Relaxed structures from a DFT study of Ge on Zr's site next to a vacancy of O in ZrO2 (P21/c)

They can include metastable forms and reference structures, such as a clean host or a free molecule. Learned potentials proposed many of the starting structures, and made any amorphous part.

A periodic cell (GeO95Zr47, charge +2), relaxed in HSE06:
143
Lattice="-4.2653 -10.3944 -5.2491 4.2653 -10.3944 5.2491 -11.1837 5.1972 5.2491" pbc="T T T"
Zr -3.359 -10.218 -3.744
O -4.921 -9.059 -2.798
O -4.48 -11.73 -2.488
O -4.477 -6.512 -2.5
O -7.723 -9.452 -1.885
O -2.61 -9.499 -1.854
O -2.592 -14.692 -1.845
O -2.589 -4.279 -1.844
Zr -6.05 -10.614 -1.528
Zr -6.053 -5.416 -1.516
Zr -3.801 -13.22 -1.09
Zr -8.949 -8.017 -1.102
Zr -3.813 -8.021 -1.118
O -2.103 -17.325 -0.807
O -7.257 -12.066 -0.763
O -2.088 -12.109 -0.785
O -12.461 -6.883 -0.771
O -7.276 -6.858 -0.754
O -2.112 -6.879 -0.796
O -0.286 -19.733 -0.266
O -5.37 -14.346 -0.109
O -0.178 -14.333 -0.115
O -10.521 -9.121 -0.118
O -5.367 -9.128 -0.136
O -0.255 -9.111 -0.123
O -0.24 -3.97 -0.097
O -10.545 -3.931 -0.124
O -5.361 -3.927 -0.138
O -4.911 -11.668 0.13
O -10.096 -6.468 0.114
O -4.928 -6.462 0.128
O -8.178 -3.541 0.746
O -3.029 -3.486 0.749
O -3.027 -13.918 0.781
O -8.173 -8.72 0.761
O -3.033 -8.7 0.768
O -13.427 -3.483 0.762
Zr -1.368 -17.973 1.101
Zr -6.486 -12.766 1.103
Zr -1.349 -12.785 1.103
Zr -11.629 -7.582 1.099
Zr -6.494 -7.576 1.108
Zr -1.368 -7.542 1.084
Zr -11.669 -2.387 1.075
Zr -6.493 -2.397 1.092
Zr -1.327 -2.392 1.137
Zr -4.259 -15.382 1.526
Zr 0.89 -15.383 1.54
Zr -9.403 -10.158 1.536
Zr -4.24 -10.173 1.517
Zr 0.777 -10.11 1.462
Zr -9.406 -4.977 1.52
Zr -4.247 -4.965 1.513
Zr 0.892 -5.01 1.543
Zr -4.251 0.2 1.522
O -2.562 -16.542 1.847
O -2.517 -11.29 1.839
O -12.846 -6.114 1.843
O -2.551 -6.088 1.839
O -7.696 -0.928 1.847
O -7.707 -11.296 1.863
O -7.744 -6.169 1.914
O -2.554 -0.928 1.86
O -5.831 -14.269 2.502
O -0.666 -14.249 2.509
O -5.798 -9.063 2.511
O -10.968 -9.035 2.513
O -0.597 -9.043 2.501
O -10.983 -3.863 2.492
O -5.815 -3.87 2.481
O -0.662 -3.869 2.521
O -5.814 1.324 2.495
O -5.383 -16.927 2.73
O -5.36 -11.73 2.742
O -0.16 -11.711 2.73
O -0.221 -6.535 2.747
O -10.529 -1.328 2.737
O -5.356 -1.335 2.739
O -10.5 -11.632 2.767
O -10.514 -6.52 2.759
O -5.371 -6.519 2.764
O 1.848 -9.684 3.246
O -8.647 -14.715 3.405
O -3.481 -14.685 3.38
O -3.452 -9.475 3.39
O -8.597 -9.406 3.439
O -3.466 -4.27 3.382
O -8.615 -4.249 3.351
O -8.617 0.899 3.417
Zr -6.954 -15.826 3.716
Zr -12.075 -10.609 3.724
Zr -6.934 -10.628 3.712
Zr -1.794 -10.638 3.738
Zr -12.105 -5.415 3.709
Zr -6.94 -5.399 3.731
Zr -1.779 -5.412 3.726
Zr -12.085 -0.224 3.726
Zr -6.923 -0.218 3.729
Zr -9.855 -13.216 4.092
Zr -4.704 -13.229 4.142
Zr 0.465 -13.204 4.145
Zr -4.661 -8.007 4.141
Zr -9.833 -2.816 4.126
Zr -4.678 -2.812 4.13
Zr -9.845 -7.976 4.166
Zr 0.478 -8.022 4.158
Zr -9.852 2.35 4.236
O -8.149 -12.105 4.437
O -3 -12.089 4.462
O 2.196 -11.998 4.474
O -2.988 -6.878 4.475
O -8.156 -1.687 4.457
O -8.236 -6.704 4.687
O -6.283 -9.109 5.15
O -1.096 -9.144 5.109
O -6.244 -3.927 5.082
O -10.987 -11.71 5.377
O -5.823 -11.653 5.366
O -0.659 -11.676 5.361
O -5.788 -6.486 5.412
O -0.624 -6.509 5.354
O -10.96 -6.432 5.385
O -10.954 -1.286 5.37
O -5.807 -1.255 5.374
O -10.924 3.843 5.408
O 1.263 -8.777 5.945
O -3.917 -8.734 6.008
O -9.038 -3.617 5.977
O -3.91 -3.519 6.01
O -9.066 1.65 6.014
O -9.102 -8.578 6.125
Zr -7.302 -7.691 6.292
Zr -7.373 -2.356 6.332
Zr -2.239 -7.584 6.354
Zr -5.1 -10.201 6.8
Zr -5.153 -4.912 6.757
O -8.569 -11.255 7.057
O -3.507 -6.162 7.123
O -8.601 -0.937 7.108
O -6.57 -3.688 7.659
O -6.633 -8.999 7.79
O -6.942 -6.285 7.924
Ge -7.958 -5.43 9.185

A periodic cell (GeO95Zr47), relaxed in HSE06:
143
Lattice="-4.2653 -10.3944 -5.2491 4.2653 -10.3944 5.2491 -11.1837 5.1972 5.2491" pbc="T T T"
Zr -3.383 -10.174 -3.754
O -4.96 -9.072 -2.706
O -4.501 -11.711 -2.459
O -4.47 -6.556 -2.513
O -7.746 -9.468 -1.871
O -2.598 -9.475 -1.857
O -2.629 -14.712 -1.815
O -2.62 -4.344 -1.847
Zr -6.051 -10.608 -1.517
Zr -6.041 -5.437 -1.548
Zr -3.826 -13.202 -1.101
Zr -8.959 -8.011 -1.1
Zr -3.802 -8.023 -1.093
O -2.08 -17.394 -0.876
O -7.263 -12.084 -0.781
O -2.122 -12.094 -0.792
O -12.417 -6.894 -0.789
O -7.247 -6.898 -0.794
O -2.089 -6.898 -0.753
O -5.38 -14.34 -0.116
O -0.24 -14.302 -0.137
O -10.521 -9.13 -0.12
O -5.353 -9.134 -0.098
O -0.244 -9.14 -0.121
O -0.226 -3.965 -0.118
O -10.497 -3.936 -0.12
O -5.382 -3.941 -0.139
O -0.117 -19.414 0.018
O -4.926 -11.663 0.144
O -10.068 -6.462 0.113
O -4.917 -6.469 0.115
O -3.061 -13.868 0.806
O -8.179 -8.703 0.77
O -3.001 -8.711 0.798
O -13.238 -3.567 0.76
O -8.186 -3.484 0.797
O -3.051 -3.496 0.763
Zr -1.292 -18.035 1.073
Zr -6.5 -12.777 1.101
Zr -1.354 -12.793 1.083
Zr -11.644 -7.577 1.086
Zr -6.488 -7.577 1.1
Zr -1.331 -7.556 1.104
Zr -11.639 -2.39 1.091
Zr -6.486 -2.376 1.097
Zr -1.323 -2.357 1.093
Zr 0.85 -10.239 1.383
Zr 0.902 -15.385 1.51
Zr -9.401 -10.179 1.524
Zr -4.238 -10.175 1.537
Zr -9.394 -4.98 1.528
Zr -4.261 -4.963 1.498
Zr 0.906 -4.962 1.523
Zr -4.254 0.213 1.528
Zr -4.237 -15.362 1.553
O -2.546 -16.501 1.801
O -7.693 -11.304 1.843
O -2.495 -11.26 1.838
O -12.832 -6.104 1.838
O -7.684 -6.089 1.828
O -2.56 -6.096 1.829
O -7.691 -0.886 1.831
O -2.554 -0.903 1.83
O -0.668 -14.262 2.487
O -5.813 -14.249 2.512
O -10.973 -9.053 2.501
O -5.794 -9.056 2.512
O -10.95 -3.861 2.514
O -5.824 -3.857 2.488
O -0.676 -3.84 2.5
O -5.829 1.341 2.514
O -0.377 -9.062 2.615
O -5.368 -16.919 2.735
O -0.175 -11.717 2.729
O -10.498 -6.532 2.726
O -5.368 -1.323 2.737
O -10.508 -11.661 2.756
O -5.348 -11.719 2.757
O -5.358 -6.526 2.752
O -0.258 -6.494 2.753
O -10.505 -1.333 2.762
O -8.606 -14.681 3.403
O -3.478 -14.695 3.413
O -8.617 -9.477 3.38
O -3.437 -9.463 3.407
O -8.644 -4.313 3.436
O -3.495 -4.27 3.376
O -8.654 0.914 3.421
Zr -6.942 -15.808 3.73
Zr -12.079 -10.604 3.715
Zr -6.935 -10.625 3.73
Zr -1.761 -10.622 3.738
Zr -12.106 -5.423 3.674
Zr -6.929 -5.42 3.728
Zr -1.826 -5.373 3.707
Zr -12.081 -0.225 3.724
Zr -6.96 -0.202 3.722
Zr 0.475 -13.235 4.131
Zr -9.834 -8.03 4.12
Zr -4.706 -2.807 4.147
Zr -9.856 -13.239 4.154
Zr -4.689 -13.208 4.158
Zr -4.691 -8.01 4.151
Zr -9.835 -2.813 4.157
Zr -9.901 2.437 4.179
Zr 0.371 -7.864 4.253
O 2.242 -12.212 4.378
O -8.132 -6.907 4.443
O -8.143 -12.071 4.473
O -2.968 -12.087 4.453
O -2.987 -6.875 4.477
O -8.14 -1.715 4.452
O -6.262 -9.132 5.129
O -6.266 -3.933 5.102
O -1.142 -9.118 5.152
O -10.983 -6.468 5.312
O -5.791 -11.66 5.373
O -0.634 -11.656 5.354
O -10.983 -11.617 5.358
O -5.813 -6.469 5.397
O -0.649 -6.471 5.37
O -10.945 -1.286 5.388
O -5.806 -1.263 5.365
O -10.878 3.838 5.502
O 1.248 -8.763 5.93
O -9.07 -8.742 5.995
O -3.943 -8.694 6.037
O -3.917 -3.523 6.006
O -9.072 1.69 6.037
O -9.089 -3.52 6.114
Zr -7.38 -7.602 6.335
Zr -2.273 -7.577 6.378
Zr -7.363 -2.359 6.363
Zr -5.141 -10.175 6.793
Zr -5.165 -4.943 6.797
O -8.718 -6.196 6.996
O -8.581 -11.317 7.098
O -3.469 -6.12 7.116
O -8.577 -0.878 7.076
O -6.577 -3.722 7.687
O -6.709 -9.049 7.755
O -6.448 -6.468 8.044
Ge -8.101 -5.567 8.751

A periodic cell (GeO95Zr47, charge -1, net moment 1 μB), relaxed in HSE06:
143
Lattice="-4.2653 -10.3944 -5.2491 4.2653 -10.3944 5.2491 -11.1837 5.1972 5.2491" pbc="T T T"
Zr -3.385 -10.182 -3.757
O -4.964 -9.072 -2.701
O -4.502 -11.713 -2.463
O -4.47 -6.552 -2.512
O -7.754 -9.479 -1.855
O -2.604 -9.485 -1.857
O -2.622 -14.71 -1.816
O -2.621 -4.318 -1.835
Zr -6.052 -10.61 -1.513
Zr -6.044 -5.435 -1.549
Zr -3.824 -13.208 -1.101
Zr -8.96 -8.015 -1.098
Zr -3.803 -8.023 -1.096
O -2.073 -17.396 -0.871
O -7.265 -12.085 -0.778
O -2.12 -12.094 -0.794
O -12.383 -6.905 -0.802
O -7.246 -6.902 -0.793
O -2.098 -6.901 -0.773
O -5.379 -14.346 -0.12
O -0.234 -14.3 -0.132
O -10.519 -9.133 -0.122
O -5.366 -9.133 -0.096
O -0.251 -9.125 -0.138
O -10.499 -3.934 -0.125
O -5.392 -3.943 -0.13
O -0.243 -3.941 -0.126
O -0.128 -19.407 0.032
O -4.93 -11.666 0.141
O -10.057 -6.463 0.118
O -4.916 -6.465 0.108
O -3.06 -13.877 0.798
O -8.184 -8.701 0.781
O -3.023 -8.704 0.797
O -13.243 -3.569 0.76
O -8.19 -3.492 0.795
O -3.044 -3.506 0.765
Zr -1.294 -18.02 1.083
Zr -6.512 -12.782 1.104
Zr -1.354 -12.789 1.086
Zr -11.646 -7.58 1.086
Zr -6.486 -7.576 1.096
Zr -1.333 -7.561 1.096
Zr -11.645 -2.386 1.089
Zr -6.496 -2.374 1.108
Zr -1.316 -2.347 1.084
Zr 0.848 -10.214 1.42
Zr -4.24 -15.376 1.537
Zr 0.908 -15.367 1.513
Zr -9.404 -10.176 1.533
Zr -4.25 -10.177 1.536
Zr -9.4 -4.981 1.529
Zr -4.251 -4.967 1.505
Zr 0.915 -4.953 1.512
Zr -4.254 0.21 1.531
O -2.54 -16.491 1.804
O -7.692 -11.292 1.849
O -2.525 -11.274 1.832
O -12.825 -6.1 1.834
O -7.694 -6.102 1.84
O -2.547 -6.092 1.824
O -7.7 -0.886 1.831
O -2.558 -0.903 1.85
O -0.68 -14.269 2.49
O -5.802 -14.247 2.507
O -10.967 -9.052 2.507
O -5.808 -9.054 2.516
O -0.523 -9.046 2.545
O -10.955 -3.864 2.505
O -5.819 -3.859 2.494
O -0.668 -3.843 2.498
O -5.827 1.339 2.503
O -5.339 -16.927 2.738
O -0.216 -11.736 2.729
O -10.498 -6.529 2.74
O -5.353 -6.53 2.722
O -0.232 -6.51 2.746
O -5.377 -1.326 2.749
O -10.504 -11.672 2.762
O -5.357 -11.72 2.76
O -10.509 -1.339 2.757
O -8.602 -14.695 3.407
O -3.481 -14.698 3.411
O -8.618 -9.468 3.405
O -3.463 -9.486 3.411
O -8.643 -4.299 3.428
O -3.489 -4.286 3.389
O -8.662 0.91 3.413
Ge 2.679 -10.499 3.624
Zr -6.929 -15.81 3.719
Zr -12.076 -10.609 3.718
Zr -6.936 -10.619 3.739
Zr -1.778 -10.625 3.729
Zr -12.101 -5.42 3.683
Zr -6.924 -5.414 3.72
Zr -1.799 -5.395 3.706
Zr -12.079 -0.214 3.724
Zr -6.965 -0.205 3.725
Zr -9.86 -13.257 4.15
Zr 0.445 -13.238 4.147
Zr -9.826 -8.012 4.149
Zr -4.694 -8.004 4.146
Zr -9.902 2.467 4.136
Zr -4.691 -13.212 4.152
Zr 0.408 -7.945 4.191
Zr -9.839 -2.811 4.153
Zr -4.7 -2.818 4.162
O -2.969 -6.899 4.448
O -8.144 -12.08 4.467
O -2.978 -12.095 4.456
O 2.113 -12.083 4.46
O -8.154 -6.857 4.5
O -8.138 -1.712 4.454
O -6.263 -9.116 5.14
O -1.12 -9.135 5.128
O -6.274 -3.93 5.11
O -10.98 -6.467 5.335
O -5.798 -6.45 5.307
O -5.797 -11.652 5.374
O -0.661 -11.663 5.371
O -10.977 -11.609 5.362
O -0.625 -6.49 5.352
O -10.949 -1.267 5.377
O -5.806 -1.261 5.376
O -10.862 3.823 5.501
O -9.081 -8.689 6.041
O -3.935 -8.684 6.034
O 1.238 -8.743 5.968
O -3.922 -3.507 6.015
O -9.057 1.682 6.036
O -9.105 -3.496 6.107
Zr -7.342 -7.553 6.373
Zr -2.247 -7.573 6.356
Zr -7.356 -2.372 6.37
Zr -5.148 -10.159 6.793
Zr -5.175 -4.991 6.81
O -8.589 -11.311 7.092
O -8.642 -6.104 7.122
O -3.379 -6.064 7.063
O -8.57 -0.879 7.078
O -6.588 -3.746 7.698
O -6.754 -9.09 7.756
O -6.096 -6.628 7.847

A periodic cell (GeO95Zr47, charge +2), relaxed in DD-r2SCAN (20.6% exact exchange):
143
Lattice="-4.2734 -10.3983 -5.2344 4.2734 -10.3983 5.2344 -11.1317 5.1992 5.2344" pbc="T T T"
Zr -3.369 -10.222 -3.729
O -4.928 -9.059 -2.777
O -4.471 -11.734 -2.484
O -4.467 -6.515 -2.494
O -7.726 -9.472 -1.857
O -2.613 -14.719 -1.815
O -2.63 -9.523 -1.823
O -2.606 -4.299 -1.814
Zr -6.04 -10.611 -1.518
Zr -6.041 -5.41 -1.508
Zr -3.799 -13.218 -1.083
Zr -8.933 -8.011 -1.095
Zr -3.81 -8.016 -1.108
O -2.082 -17.353 -0.82
O -7.228 -12.089 -0.772
O -2.073 -12.135 -0.798
O -12.414 -6.906 -0.782
O -7.245 -6.877 -0.764
O -2.093 -6.903 -0.808
O -0.3 -19.739 -0.251
O -5.366 -14.351 -0.098
O -0.187 -14.336 -0.104
O -10.502 -9.124 -0.108
O -5.361 -9.131 -0.124
O -0.26 -9.114 -0.111
O -0.25 -3.967 -0.089
O -10.526 -3.931 -0.113
O -5.354 -3.928 -0.127
O -4.893 -11.668 0.128
O -10.062 -6.466 0.114
O -4.908 -6.461 0.127
O -3.035 -13.899 0.802
O -8.164 -8.702 0.78
O -3.039 -8.679 0.791
O -13.406 -3.457 0.787
O -8.167 -3.523 0.763
O -3.034 -3.466 0.769
Zr -1.357 -17.985 1.1
Zr -6.467 -12.775 1.105
Zr -1.343 -12.792 1.105
Zr -11.595 -7.587 1.101
Zr -6.471 -7.582 1.11
Zr -1.358 -7.55 1.086
Zr -11.635 -2.391 1.077
Zr -6.471 -2.401 1.094
Zr -1.322 -2.395 1.138
Zr -4.244 -15.392 1.526
Zr 0.89 -15.39 1.54
Zr -9.374 -10.164 1.537
Zr -4.227 -10.18 1.518
Zr 0.785 -10.121 1.465
Zr -9.378 -4.982 1.52
Zr -4.232 -4.97 1.515
Zr 0.892 -5.012 1.542
Zr -4.237 0.197 1.523
O -2.534 -16.529 1.827
O -7.667 -11.278 1.847
O -2.488 -11.268 1.819
O -12.789 -6.089 1.822
O -2.52 -6.067 1.818
O -7.655 -0.906 1.828
O -2.528 -0.908 1.845
O -7.706 -6.155 1.901
O -5.815 -14.271 2.505
O -0.664 -14.251 2.511
O -5.782 -9.063 2.515
O -0.589 -9.05 2.504
O -10.937 -9.035 2.517
O -10.953 -3.86 2.496
O -5.798 -3.868 2.486
O -0.659 -3.866 2.523
O -5.798 1.329 2.497
O -5.353 -16.933 2.722
O -5.329 -11.734 2.733
O -0.145 -11.717 2.723
O -0.204 -6.542 2.739
O -10.484 -1.328 2.728
O -5.327 -1.336 2.733
O -10.454 -11.635 2.76
O -10.471 -6.521 2.751
O -5.341 -6.52 2.757
O 1.858 -9.699 3.252
O -8.635 -14.743 3.425
O -3.475 -14.709 3.391
O -3.448 -9.498 3.404
O -8.592 -4.263 3.358
O -3.459 -4.29 3.396
O -8.599 0.881 3.43
O -8.574 -9.42 3.453
Zr -6.922 -15.824 3.711
Zr -12.028 -10.605 3.719
Zr -6.902 -10.625 3.708
Zr -1.775 -10.635 3.732
Zr -12.058 -5.408 3.705
Zr -6.907 -5.392 3.726
Zr -1.759 -5.409 3.721
Zr -12.036 -0.216 3.721
Zr -6.891 -0.211 3.724
Zr -9.819 -13.213 4.088
Zr -4.678 -13.227 4.134
Zr 0.478 -13.201 4.138
Zr -4.637 -8.004 4.135
Zr 0.496 -8.022 4.147
Zr -9.793 -2.81 4.118
Zr -4.653 -2.808 4.128
Zr -9.808 -7.969 4.161
Zr -9.813 2.361 4.223
O -8.096 -12.129 4.411
O -2.96 -12.113 4.435
O -2.949 -6.9 4.449
O -8.103 -1.703 4.433
O 2.216 -12.009 4.452
O -8.195 -6.708 4.676
O -6.257 -9.113 5.146
O -1.082 -9.146 5.104
O -6.218 -3.929 5.083
O -5.78 -11.654 5.35
O -0.632 -11.677 5.347
O -0.595 -6.507 5.338
O -10.929 -11.706 5.361
O -5.751 -6.487 5.401
O -10.911 -6.429 5.368
O -10.896 -1.281 5.355
O -5.764 -1.252 5.36
O -10.875 3.857 5.384
O 1.27 -8.764 5.947
O -3.9 -8.716 6.013
O -8.998 -3.604 5.978
O -3.896 -3.5 6.021
O -9.038 1.679 6.021
O -9.076 -8.551 6.139
Zr -7.265 -7.691 6.286
Zr -2.208 -7.589 6.339
Zr -7.328 -2.359 6.321
Zr -5.064 -10.208 6.783
Zr -5.126 -4.92 6.753
O -8.5 -11.229 7.02
O -3.46 -6.143 7.092
O -8.537 -0.912 7.074
O -6.538 -3.685 7.656
O -6.596 -8.998 7.778
O -6.878 -6.276 7.912
Ge -7.895 -5.431 9.172

A periodic cell (GeO95Zr47), relaxed in DD-r2SCAN (20.6% exact exchange):
143
Lattice="-4.2734 -10.3983 -5.2344 4.2734 -10.3983 5.2344 -11.1317 5.1992 5.2344" pbc="T T T"
Zr -3.393 -10.185 -3.741
O -4.966 -9.073 -2.69
O -4.493 -11.719 -2.454
O -4.461 -6.561 -2.508
O -2.649 -14.745 -1.785
O -7.751 -9.5 -1.84
O -2.618 -9.506 -1.826
O -2.639 -4.37 -1.818
Zr -6.04 -10.611 -1.508
Zr -6.03 -5.436 -1.54
Zr -3.822 -13.204 -1.095
Zr -8.941 -8.011 -1.094
Zr -3.799 -8.023 -1.087
O -2.061 -17.427 -0.892
O -7.231 -12.115 -0.795
O -2.103 -12.126 -0.809
O -12.372 -6.921 -0.804
O -7.213 -6.927 -0.809
O -2.072 -6.926 -0.77
O -5.373 -14.35 -0.107
O -0.248 -14.314 -0.127
O -10.5 -9.138 -0.112
O -5.349 -9.141 -0.089
O -0.255 -9.146 -0.113
O -0.235 -3.97 -0.108
O -10.476 -3.941 -0.112
O -5.375 -3.946 -0.13
O -0.126 -19.432 0.021
O -4.906 -11.668 0.141
O -10.035 -6.465 0.108
O -4.898 -6.471 0.113
O -3.069 -13.848 0.829
O -8.173 -8.683 0.793
O -3.012 -8.69 0.82
O -13.219 -3.543 0.785
O -8.178 -3.465 0.817
O -3.054 -3.476 0.778
Zr -1.285 -18.049 1.074
Zr -6.478 -12.79 1.102
Zr -1.346 -12.803 1.083
Zr -11.609 -7.587 1.085
Zr -6.466 -7.587 1.101
Zr -1.323 -7.568 1.105
Zr -11.601 -2.396 1.09
Zr -6.463 -2.384 1.096
Zr -1.315 -2.363 1.093
Zr 0.847 -10.243 1.382
Zr -4.221 -15.376 1.548
Zr 0.902 -15.399 1.509
Zr -9.372 -10.191 1.523
Zr -4.223 -10.187 1.535
Zr -9.365 -4.989 1.525
Zr -4.244 -4.971 1.498
Zr 0.905 -4.972 1.521
Zr -4.24 0.206 1.528
O -2.515 -16.485 1.777
O -7.649 -11.287 1.819
O -2.461 -11.239 1.812
O -12.774 -6.084 1.815
O -7.639 -6.069 1.805
O -2.528 -6.077 1.806
O -7.646 -0.865 1.808
O -2.526 -0.885 1.809
O -5.796 -14.256 2.513
O -0.665 -14.265 2.49
O -10.943 -9.057 2.504
O -5.778 -9.059 2.513
O -10.917 -3.862 2.514
O -5.806 -3.859 2.491
O -0.673 -3.841 2.501
O -5.811 1.342 2.513
O -0.39 -9.067 2.608
O -5.336 -16.929 2.723
O -10.463 -11.67 2.746
O -5.316 -11.729 2.745
O -0.154 -11.723 2.721
O -10.453 -6.54 2.715
O -5.326 -6.532 2.743
O -0.238 -6.503 2.742
O -5.338 -1.329 2.728
O -10.46 -1.336 2.751
O -8.588 -14.711 3.417
O -3.474 -14.727 3.425
O -8.599 -9.506 3.394
O -3.434 -9.494 3.42
O -8.625 -4.34 3.448
O -3.489 -4.297 3.388
O -8.634 0.89 3.433
Zr -6.908 -15.811 3.721
Zr -12.032 -10.607 3.709
Zr -6.901 -10.627 3.721
Zr -1.741 -10.622 3.729
Zr -12.058 -5.422 3.666
Zr -6.896 -5.419 3.721
Zr -1.803 -5.375 3.7
Zr -12.033 -0.222 3.717
Zr -6.926 -0.2 3.715
Zr -9.82 -13.242 4.146
Zr -4.662 -13.211 4.148
Zr 0.486 -13.237 4.121
Zr -9.794 -8.03 4.11
Zr -4.665 -8.011 4.143
Zr -9.794 -2.811 4.145
Zr -4.68 -2.808 4.139
Zr 0.394 -7.873 4.235
Zr -9.861 2.444 4.17
O 2.273 -12.238 4.34
O -8.087 -12.102 4.443
O -2.925 -12.118 4.422
O -8.076 -6.936 4.413
O -2.946 -6.902 4.448
O -8.086 -1.74 4.422
O -6.233 -9.141 5.123
O -1.123 -9.127 5.141
O -6.239 -3.94 5.098
O -0.605 -11.661 5.336
O -10.924 -11.625 5.341
O -10.925 -6.471 5.294
O -5.764 -1.265 5.348
O -5.746 -11.664 5.354
O -5.772 -6.474 5.385
O -0.619 -6.473 5.35
O -10.888 -1.286 5.37
O -10.82 3.837 5.488
O 1.248 -8.741 5.944
O -9.041 -8.724 6
O -3.925 -8.678 6.041
O -3.901 -3.507 6.012
O -9.04 1.709 6.042
O -9.057 -3.502 6.113
Zr -7.335 -7.615 6.319
Zr -7.32 -2.368 6.349
Zr -2.24 -7.585 6.361
Zr -5.101 -10.186 6.776
Zr -5.134 -4.952 6.787
O -8.654 -6.18 6.959
O -8.512 -0.858 7.039
O -8.513 -11.296 7.061
O -3.42 -6.105 7.081
O -6.666 -9.047 7.742
O -6.54 -3.725 7.675
O -6.416 -6.46 8.032
Ge -8.072 -5.579 8.709

A periodic cell (GeO95Zr47, charge -1, net moment 1 μB), relaxed in DD-r2SCAN (20.6% exact exchange):
143
Lattice="-4.2734 -10.3983 -5.2344 4.2734 -10.3983 5.2344 -11.1317 5.1992 5.2344" pbc="T T T"
Zr -3.394 -10.191 -3.748
O -4.969 -9.073 -2.687
O -4.494 -11.721 -2.462
O -4.462 -6.557 -2.509
O -2.643 -14.743 -1.786
O -7.759 -9.509 -1.827
O -2.623 -9.515 -1.828
O -2.639 -4.344 -1.807
Zr -6.042 -10.611 -1.507
Zr -6.033 -5.433 -1.542
Zr -3.821 -13.209 -1.097
Zr -8.942 -8.014 -1.093
Zr -3.8 -8.023 -1.091
O -2.054 -17.426 -0.887
O -7.231 -12.116 -0.795
O -2.101 -12.125 -0.812
O -12.334 -6.933 -0.817
O -7.213 -6.93 -0.81
O -2.08 -6.928 -0.79
O -5.373 -14.354 -0.113
O -0.242 -14.311 -0.123
O -10.498 -9.14 -0.113
O -5.361 -9.141 -0.089
O -0.26 -9.131 -0.131
O -10.478 -3.939 -0.118
O -5.386 -3.947 -0.122
O -0.251 -3.946 -0.118
O -0.134 -19.418 0.036
O -4.909 -11.67 0.135
O -10.022 -6.464 0.113
O -4.896 -6.466 0.104
O -3.069 -13.856 0.82
O -8.177 -8.681 0.8
O -3.033 -8.683 0.817
O -13.221 -3.546 0.782
O -8.181 -3.472 0.813
O -3.05 -3.484 0.781
Zr -1.288 -18.032 1.082
Zr -6.489 -12.794 1.102
Zr -1.347 -12.8 1.085
Zr -11.609 -7.589 1.085
Zr -6.463 -7.585 1.095
Zr -1.326 -7.571 1.094
Zr -11.606 -2.392 1.087
Zr -6.473 -2.381 1.105
Zr -1.308 -2.352 1.081
Zr 0.847 -10.22 1.418
Zr -4.225 -15.388 1.532
Zr 0.909 -15.38 1.511
Zr -9.374 -10.186 1.531
Zr -4.235 -10.188 1.532
Zr -9.37 -4.988 1.525
Zr -4.235 -4.974 1.503
Zr 0.914 -4.963 1.51
Zr -4.241 0.205 1.529
O -2.509 -16.472 1.778
O -7.648 -11.274 1.824
O -2.493 -11.252 1.805
O -12.768 -6.081 1.81
O -7.651 -6.083 1.818
O -2.515 -6.071 1.8
O -7.655 -0.866 1.807
O -2.529 -0.882 1.825
O -5.785 -14.252 2.507
O -0.677 -14.273 2.492
O -10.936 -9.055 2.509
O -5.791 -9.056 2.516
O -0.527 -9.052 2.543
O -10.922 -3.865 2.505
O -5.801 -3.86 2.494
O -0.665 -3.844 2.498
O -5.81 1.341 2.503
O -5.308 -16.937 2.725
O -5.325 -11.728 2.746
O -0.199 -11.746 2.717
O -10.452 -6.536 2.728
O -5.322 -6.536 2.711
O -0.214 -6.519 2.734
O -10.463 -1.342 2.743
O -5.345 -1.331 2.738
O -10.459 -11.679 2.75
O -8.581 -14.724 3.419
O -3.476 -14.729 3.422
O -8.597 -9.494 3.417
O -3.46 -9.516 3.423
O -8.622 -4.323 3.438
O -3.484 -4.313 3.4
O -8.64 0.887 3.424
Ge 2.657 -10.512 3.613
Zr -6.895 -15.813 3.71
Zr -12.028 -10.61 3.711
Zr -6.902 -10.62 3.729
Zr -1.759 -10.624 3.719
Zr -12.054 -5.418 3.674
Zr -6.89 -5.411 3.712
Zr -1.778 -5.394 3.698
Zr -12.031 -0.211 3.716
Zr -6.931 -0.202 3.717
Zr -9.822 -13.258 4.14
Zr -4.664 -13.213 4.141
Zr 0.454 -13.24 4.135
Zr -9.787 -8.011 4.14
Zr -4.667 -8.003 4.136
Zr -9.797 -2.808 4.141
Zr -9.858 2.469 4.126
Zr 0.428 -7.949 4.176
Zr -4.674 -2.816 4.151
O -8.088 -12.107 4.437
O -2.935 -12.125 4.422
O 2.141 -12.107 4.421
O -2.928 -6.926 4.417
O -8.084 -1.735 4.424
O -8.102 -6.879 4.475
O -6.235 -9.121 5.132
O -1.103 -9.142 5.119
O -6.245 -3.935 5.103
O -10.918 -11.615 5.343
O -10.923 -6.469 5.316
O -5.757 -6.451 5.291
O -0.597 -6.49 5.332
O -5.752 -11.655 5.353
O -0.632 -11.666 5.35
O -10.892 -1.267 5.357
O -5.764 -1.262 5.357
O -10.806 3.825 5.479
O -9.05 -8.67 6.047
O -3.917 -8.667 6.036
O 1.238 -8.719 5.977
O -3.905 -3.488 6.019
O -9.024 1.701 6.042
O -9.072 -3.48 6.106
Zr -2.216 -7.58 6.339
Zr -7.298 -7.563 6.36
Zr -7.312 -2.38 6.355
Zr -5.109 -10.169 6.774
Zr -5.139 -4.998 6.795
O -3.33 -6.046 7.026
O -8.505 -0.86 7.042
O -8.521 -11.292 7.054
O -8.575 -6.084 7.098
O -6.712 -9.092 7.741
O -6.547 -3.747 7.683
O -6.045 -6.636 7.827
